Relaxed structures: Fm-3m CsF(100) on Fd-3m Si(110)

6 cells of CsF(100) on 5 of Si(110), with [01-3] along [1-11]; the film is strained by +2.0% and −3.8% in the plane and +0.7% along its normal. The learned potential PET-MAD placed the film on the substrate, for up to three pairs of terminations. DFT then relaxed up to 6 Å on each side of the interface, with the rest of the substrate held and the rest of the film rigid, and the same atoms of each slab alone.

The interface (42 Cs, 42 F, 10 H and 120 Si atoms), relaxed in r2SCAN+rVV10:
214
Lattice="-7.6806 5.431 0 -3.8403 -10.862 0 0 0 57.6" pbc="T T F"
H -3.832 -8.639 6.729
H -9.589 -6.282 6.729
H -5.749 -6.282 6.729
H -7.672 -3.208 6.729
H -3.832 -3.208 6.729
H -9.589 -0.851 6.729
H -5.749 -0.851 6.729
H -1.909 -0.851 6.729
H -7.672 2.223 6.729
H -3.832 2.223 6.729
Si -3.832 -9.507 7.945
Si -9.593 -5.411 7.944
Si -5.753 -5.411 7.944
Si -1.913 -5.411 7.944
Si -7.672 -4.076 7.945
Si -3.832 -4.076 7.945
Si -5.753 0.02 7.944
Si -1.913 0.02 7.944
Si -7.672 1.355 7.945
Si -3.832 1.355 7.945
Si -7.675 -8.139 9.845
Si -3.834 -8.139 9.845
Si -9.594 -6.785 9.843
Si -5.754 -6.785 9.843
Si -7.675 -2.708 9.845
Si -3.834 -2.708 9.845
Si -9.594 -1.354 9.843
Si -5.754 -1.354 9.843
Si -1.913 -1.354 9.843
Si -7.675 2.723 9.845
Si -3.836 -9.503 11.757
Si -9.598 -5.427 11.759
Si -5.758 -5.427 11.759
Si -1.918 -5.427 11.759
Si -7.677 -4.072 11.757
Si -3.836 -4.072 11.757
Si -5.758 0.004 11.759
Si -1.918 0.004 11.759
Si -7.677 1.359 11.757
Si -3.836 1.359 11.757
Si -3.84 -8.147 13.672
Si -5.76 -6.789 13.672
Si -7.681 -2.716 13.672
Si -3.84 -2.716 13.672
Si -9.601 -1.358 13.672
Si -5.76 -1.358 13.672
Si -1.92 -1.358 13.672
Si -7.681 2.716 13.672
Si -3.84 2.716 13.672
Si -5.76 4.073 13.672
Si -3.84 -9.504 15.592
Si -9.601 -5.431 15.592
Si -5.76 -5.431 15.592
Si -1.92 -5.431 15.592
Si -7.681 -4.073 15.592
Si -3.84 -4.073 15.592
Si -5.76 0 15.592
Si -1.92 0 15.592
Si -7.681 1.358 15.592
Si -3.84 1.358 15.592
Si -3.84 -8.147 17.512
Si -5.76 -6.789 17.512
Si -7.681 -2.716 17.512
Si -3.84 -2.716 17.512
Si -9.601 -1.358 17.512
Si -5.76 -1.358 17.512
Si -1.92 -1.358 17.512
Si -7.681 2.716 17.512
Si -3.84 2.715 17.512
Si -5.76 4.073 17.512
Si -3.84 -9.504 19.432
Si -9.601 -5.431 19.432
Si -5.76 -5.431 19.432
Si -1.92 -5.431 19.432
Si -7.681 -4.073 19.432
Si -3.84 -4.073 19.432
Si -5.76 0 19.432
Si -1.92 0 19.432
Si -7.681 1.358 19.432
Si -3.84 1.358 19.432
Si -3.84 -8.147 21.353
Si -5.76 -6.789 21.353
Si -7.681 -2.716 21.353
Si -3.84 -2.716 21.353
Si -9.601 -1.358 21.353
Si -5.76 -1.358 21.353
Si -1.92 -1.358 21.353
Si -7.681 2.716 21.353
Si -3.84 2.715 21.353
Si -5.76 4.073 21.353
Si -3.84 -9.504 23.273
Si -9.601 -5.431 23.273
Si -5.76 -5.431 23.273
Si -1.92 -5.431 23.273
Si -7.681 -4.073 23.273
Si -3.84 -4.073 23.273
Si -5.76 0 23.273
Si -1.92 0 23.273
Si -7.681 1.358 23.273
Si -3.84 1.358 23.273
Si -7.659 -8.157 25.219
Si -3.862 -8.184 25.23
Si -5.736 -6.762 25.241
Si -7.708 -2.71 25.208
Si -3.84 -2.705 25.174
Si -5.762 -1.375 25.156
Si -1.905 -1.381 25.168
Si -9.643 -1.341 25.242
Si -7.667 2.667 25.221
Si -5.757 4.035 25.173
Si -9.626 -5.421 27.079
Si -5.679 -5.273 27.147
Si -1.985 -5.264 27.13
Si -7.701 -4.096 27.123
Si -5.708 -0.068 27.105
Si -1.964 -0.098 27.144
Si -3.825 1.325 27.137
Si -3.889 -9.562 27.164
Si -7.614 1.303 27.168
Si -3.829 -3.711 27.303
Si -5.765 -7.13 28.5
Si -9.655 -1.682 28.481
Si -5.839 3.636 28.501
Si -5.531 -1.888 28.581
Si -2.136 -1.95 28.6
Si -7.678 -2.758 29.038
Si -3.856 2.586 29.15
Si -3.868 -8.289 29.168
Si -7.738 2.498 29.203
Si -3.869 -2.845 29.923
F -3.913 -2.24 31.524
Cs -2.895 0.448 32.548
Cs -8.774 -6.964 32.709
Cs -4.925 -5.262 32.662
Cs -6.981 -1.505 32.653
Cs -10.586 -3.393 32.788
Cs -8.585 2.046 32.786
F -9.736 -0.595 32.931
F -7.831 4.786 32.933
F -5.84 -7.827 32.95
F -7.69 -4.268 32.97
F -5.808 1.109 32.971
F -8.748 -6.987 35.737
F -4.854 -5.137 35.693
F -6.761 -1.575 35.674
F -2.994 0.232 35.671
Cs -5.863 -7.886 35.801
Cs -7.767 -4.287 35.811
F -10.658 -3.362 35.787
Cs -3.943 -2.441 35.814
Cs -9.679 -0.669 35.805
Cs -5.853 1.17 35.808
F -8.808 2.085 35.752
Cs -7.783 4.796 35.8
F -5.856 -7.891 38.773
Cs -8.736 -6.985 38.773
Cs -4.896 -5.175 38.773
F -7.776 -4.27 38.773
Cs -10.656 -3.365 38.773
F -3.936 -2.46 38.773
Cs -6.816 -1.554 38.773
F -9.696 -0.649 38.773
Cs -2.976 0.256 38.773
F -5.856 1.161 38.773
Cs -8.736 2.066 38.773
F -7.776 4.782 38.773
Cs -5.856 -7.891 41.768
F -8.736 -6.985 41.768
F -4.896 -5.175 41.768
Cs -7.776 -4.27 41.768
F -10.656 -3.365 41.768
Cs -3.936 -2.46 41.768
F -6.816 -1.554 41.768
Cs -9.696 -0.649 41.768
F -2.976 0.256 41.768
Cs -5.856 1.161 41.768
F -8.736 2.066 41.768
Cs -7.776 4.782 41.768
F -5.856 -7.891 44.764
Cs -8.736 -6.985 44.764
Cs -4.896 -5.175 44.764
F -7.776 -4.27 44.764
Cs -10.656 -3.365 44.764
F -3.936 -2.46 44.764
Cs -6.816 -1.554 44.764
F -9.696 -0.649 44.764
Cs -2.976 0.256 44.764
F -5.856 1.161 44.764
Cs -8.736 2.066 44.764
F -7.776 4.782 44.764
Cs -5.848 -7.884 47.766
F -8.743 -6.973 47.838
F -4.902 -5.163 47.838
Cs -7.768 -4.263 47.766
F -10.663 -3.353 47.838
Cs -3.928 -2.453 47.766
F -6.823 -1.542 47.838
Cs -9.688 -0.642 47.766
F -2.982 0.268 47.838
Cs -5.848 1.168 47.766
F -8.743 2.078 47.838
Cs -7.768 4.789 47.766
F -5.862 -7.889 50.679
F -7.782 -4.268 50.679
F -3.942 -2.458 50.679
F -9.703 -0.648 50.679
F -5.862 1.163 50.679
F -7.782 4.783 50.679
Cs -8.737 -6.985 50.798
Cs -4.897 -5.175 50.798
Cs -10.657 -3.365 50.798
Cs -6.817 -1.554 50.798
Cs -2.977 0.256 50.798
Cs -8.737 2.067 50.798

The strained slab of Fm-3m CsF(100) alone (42 Cs and 42 F atoms), relaxed in r2SCAN+rVV10:
84
Lattice="-7.6806 5.431 0 -3.8403 -10.862 0 0 0 32" pbc="T T F"
Cs -8.745 -7.002 6.953
Cs -4.911 -5.196 6.96
Cs -10.663 -3.377 6.974
Cs -6.818 -1.572 6.972
Cs -2.983 0.227 6.959
Cs -8.74 2.044 6.962
F -5.871 -7.915 7.082
F -7.794 -4.278 7.085
F -3.953 -2.49 7.092
F -9.706 -0.663 7.093
F -5.866 1.151 7.086
F -7.792 4.767 7.073
F -8.776 -7.011 9.922
F -4.944 -5.203 9.932
F -10.69 -3.385 9.941
F -6.852 -1.58 9.937
F -3.007 0.224 9.927
F -8.763 2.047 9.932
Cs -5.879 -7.922 10.006
Cs -7.803 -4.297 10.016
Cs -3.954 -2.494 10.02
Cs -9.722 -0.669 10.023
Cs -5.873 1.133 10.014
Cs -7.799 4.757 10
F -5.867 -7.915 13.021
Cs -8.747 -7.009 13.021
Cs -4.907 -5.199 13.021
F -7.787 -4.294 13.021
Cs -10.667 -3.389 13.021
F -3.946 -2.484 13.021
Cs -6.827 -1.578 13.021
F -9.707 -0.673 13.021
Cs -2.986 0.232 13.021
F -5.867 1.137 13.021
Cs -8.747 2.042 13.021
F -7.787 4.758 13.021
Cs -5.867 -7.915 16.017
F -8.747 -7.009 16.017
F -4.907 -5.199 16.017
Cs -7.787 -4.294 16.017
F -10.667 -3.389 16.017
Cs -3.946 -2.484 16.017
F -6.827 -1.578 16.017
Cs -9.707 -0.673 16.017
F -2.986 0.232 16.017
Cs -5.867 1.137 16.017
F -8.747 2.042 16.017
Cs -7.787 4.758 16.017
F -5.867 -7.915 19.012
Cs -8.747 -7.009 19.012
Cs -4.907 -5.199 19.012
F -7.787 -4.294 19.012
Cs -10.667 -3.389 19.012
F -3.946 -2.484 19.012
Cs -6.827 -1.578 19.012
F -9.707 -0.673 19.012
Cs -2.986 0.232 19.012
F -5.867 1.137 19.012
Cs -8.747 2.042 19.012
F -7.787 4.758 19.012
Cs -5.859 -7.908 22.015
Cs -7.779 -4.287 22.015
Cs -3.938 -2.477 22.015
Cs -9.699 -0.666 22.015
Cs -5.859 1.144 22.015
Cs -7.779 4.765 22.015
F -8.753 -6.997 22.087
F -4.913 -5.187 22.087
F -10.674 -3.377 22.087
F -6.833 -1.566 22.087
F -2.993 0.244 22.087
F -8.754 2.054 22.087
F -5.873 -7.913 24.927
F -7.793 -4.292 24.927
F -3.953 -2.482 24.927
F -9.713 -0.672 24.927
F -5.873 1.139 24.927
F -7.793 4.759 24.927
Cs -8.748 -7.009 25.047
Cs -4.907 -5.199 25.047
Cs -10.668 -3.389 25.047
Cs -6.828 -1.578 25.047
Cs -2.987 0.232 25.047
Cs -8.748 2.042 25.047
